Relaxed crystal structures

SrCu4As2 (R-3m), relaxed in PBEsol:
{"group": "R-3m", "cell": {"a": 4.126, "c": 23.324}, "sites": [["Sr", "3a", 0, 0, 0], ["Cu", "6c", 0, 0, 0.1443], ["Cu", "6c", 0, 0, 0.4411], ["As", "6c", 0, 0, 0.248]]}
